Relaxed structures: V(110) on ZrO2-ended BaZrO3(001) (cubic perovskite structure)

The metal film is strained to fit the substrate, and the learned potential PET-MAD placed it. DFT then relaxed the substrate's upper half and the film's two nearest planes, with the rest of the film rigid.

The interface (10 Ba, 30 O, 56 V and 10 Zr atoms), relaxed in r2SCAN+rVV10:
106
Lattice="4.1933 0 0 0 20.9664 0 0 0 25.9394" pbc="T T F"
O 2.098 2.1 5.5
O 2.098 6.293 5.5
O 2.098 10.487 5.5
O 2.098 14.68 5.5
O 2.098 18.873 5.5
Ba 4.192 4.19 5.616
Ba 4.192 8.383 5.616
Ba 4.192 12.576 5.616
Ba 4.192 16.77 5.616
Ba 4.192 20.963 5.616
O 2.097 0 7.541
O 0 2.097 7.541
Zr 2.097 2.097 7.541
O 2.097 4.193 7.541
O 0 6.29 7.541
Zr 2.097 6.29 7.541
O 2.097 8.387 7.541
O 0 10.483 7.541
Zr 2.097 10.483 7.541
O 2.097 12.58 7.541
O 0 14.676 7.541
Zr 2.097 14.676 7.541
O 2.097 16.773 7.541
O 0 18.87 7.541
Zr 2.097 18.87 7.541
Ba 4.192 4.192 9.57
O 2.096 10.487 9.629
O 2.096 18.865 9.629
Ba 4.189 -0.001 9.721
O 2.096 2.291 9.713
O 2.096 6.095 9.712
Ba 4.19 8.382 9.721
Ba 4.192 12.568 9.722
Ba 4.192 16.782 9.72
O 2.097 14.675 9.811
O 2.09 0.029 11.747
O 2.091 8.349 11.748
Zr 2.093 10.431 11.697
O 4.19 10.356 11.729
Zr 2.093 18.914 11.699
O 4.19 18.986 11.73
Zr 2.087 2.07 11.828
Zr 2.088 6.308 11.829
O 2.093 12.535 11.824
O 2.093 16.807 11.819
O 4.186 1.942 11.852
O 4.186 6.432 11.851
Zr 2.096 14.673 11.984
O 4.193 14.656 12.27
O 2.054 4.188 12.725
V 4.189 7.003 13.85
V 4.188 10.361 13.787
V 2.096 17.309 13.849
V 4.189 18.98 13.788
V 4.188 1.371 13.851
V 2.093 8.557 13.865
V 2.096 12.025 13.851
V 2.093 20.784 13.866
V 0 13.331 13.988
V 0 16.004 14.014
V 0.05 4.188 14.06
V 2.115 2.812 14.357
V 2.115 5.563 14.356
V 2.098 14.665 14.725
V 4.192 8.727 16.01
V 2.096 10.169 15.983
V 2.096 19.168 15.981
V 4.192 20.61 16.009
V 2.098 1.092 16.11
V 2.098 7.279 16.111
V 0 11.614 16.074
V 0 17.722 16.075
V 0.013 2.651 16.156
V 0.013 5.72 16.156
V 2.097 13.008 16.228
V 2.097 16.328 16.228
V 2.11 4.186 16.278
V 0.001 14.667 16.256
V 0.002 1.189 18.203
V 2.098 2.686 18.203
V 0.002 4.184 18.203
V 2.098 5.682 18.203
V 0.002 7.179 18.203
V 2.098 8.677 18.203
V 0.002 10.174 18.203
V 2.098 11.672 18.203
V 0.002 13.17 18.203
V 2.098 14.667 18.203
V 0.002 16.165 18.203
V 2.098 17.662 18.203
V 0.002 19.16 18.203
V 2.098 20.658 18.203
V 2.098 1.189 20.307
V 0.002 2.686 20.307
V 2.098 4.184 20.307
V 0.002 5.682 20.307
V 2.098 7.179 20.307
V 0.002 8.677 20.307
V 2.098 10.174 20.307
V 0.002 11.672 20.307
V 2.098 13.17 20.307
V 0.002 14.667 20.307
V 2.098 16.165 20.307
V 0.002 17.662 20.307
V 2.098 19.16 20.307
V 0.002 20.658 20.307

The substrate's slab alone (10 Ba, 30 O and 10 Zr atoms), relaxed in r2SCAN+rVV10:
50
Lattice="4.1933 0 0 0 20.9664 0 0 0 25.9394" pbc="T T F"
O 2.098 2.1 5.5
O 2.098 6.293 5.5
O 2.098 10.487 5.5
O 2.098 14.68 5.5
O 2.098 18.873 5.5
Ba 4.192 4.19 5.616
Ba 4.192 8.383 5.616
Ba 4.192 12.576 5.616
Ba 4.192 16.77 5.616
Ba 4.192 20.963 5.616
O 2.097 0 7.541
O 0 2.097 7.541
Zr 2.097 2.097 7.541
O 2.097 4.193 7.541
O 0 6.29 7.541
Zr 2.097 6.29 7.541
O 2.097 8.387 7.541
O 0 10.483 7.541
Zr 2.097 10.483 7.541
O 2.097 12.58 7.541
O 0 14.676 7.541
Zr 2.097 14.676 7.541
O 2.097 16.773 7.541
O 0 18.87 7.541
Zr 2.097 18.87 7.541
O 2.096 2.096 9.697
O 2.096 6.289 9.697
O 2.096 10.482 9.697
O 2.096 14.676 9.697
O 2.096 18.869 9.697
Ba 0 -0.001 9.779
Ba 0 4.193 9.779
Ba 0 8.386 9.779
Ba 0 12.579 9.779
Ba 0 16.773 9.779
O 2.095 -0.001 11.703
Zr 2.096 2.095 11.671
O 4.192 2.095 11.702
O 2.095 4.192 11.703
Zr 2.096 6.288 11.671
O 4.192 6.288 11.702
O 2.095 8.385 11.703
Zr 2.096 10.482 11.671
O 4.192 10.482 11.702
O 2.095 12.578 11.703
Zr 2.096 14.675 11.671
O 4.192 14.675 11.702
O 2.095 16.772 11.703
Zr 2.096 18.868 11.671
O 4.192 18.868 11.702

The strained film alone (56 V atoms), relaxed in r2SCAN+rVV10:
56
Lattice="4.1933 0 0 0 20.9664 0 0 0 25.9394" pbc="T T F"
V 0.118 1.107 14.081
V 2.215 2.604 14.081
V 0.118 4.102 14.081
V 2.215 5.6 14.081
V 0.118 7.097 14.081
V 2.215 8.595 14.081
V 0.118 10.092 14.081
V 2.215 11.59 14.081
V 0.118 13.088 14.081
V 2.215 14.585 14.081
V 0.118 16.083 14.081
V 2.215 17.581 14.081
V 0.118 19.078 14.081
V 2.215 20.576 14.081
V 2.214 1.107 16.056
V 0.117 2.605 16.056
V 2.214 4.103 16.056
V 0.117 5.6 16.056
V 2.214 7.098 16.056
V 0.117 8.595 16.056
V 2.214 10.093 16.056
V 0.117 11.59 16.056
V 2.214 13.088 16.056
V 0.117 14.586 16.056
V 2.214 16.083 16.056
V 0.117 17.581 16.056
V 2.214 19.078 16.056
V 0.117 20.576 16.056
V 0.119 1.108 18.125
V 2.215 2.606 18.125
V 0.119 4.103 18.125
V 2.215 5.601 18.125
V 0.119 7.099 18.125
V 2.215 8.596 18.125
V 0.119 10.094 18.125
V 2.215 11.591 18.125
V 0.119 13.089 18.125
V 2.215 14.587 18.125
V 0.119 16.084 18.125
V 2.215 17.582 18.125
V 0.119 19.079 18.125
V 2.215 20.577 18.125
V 2.215 1.108 20.229
V 0.119 2.606 20.229
V 2.215 4.103 20.229
V 0.119 5.601 20.229
V 2.215 7.099 20.229
V 0.119 8.596 20.229
V 2.215 10.094 20.229
V 0.119 11.591 20.229
V 2.215 13.089 20.229
V 0.119 14.587 20.229
V 2.215 16.084 20.229
V 0.119 17.582 20.229
V 2.215 19.079 20.229
V 0.119 20.577 20.229
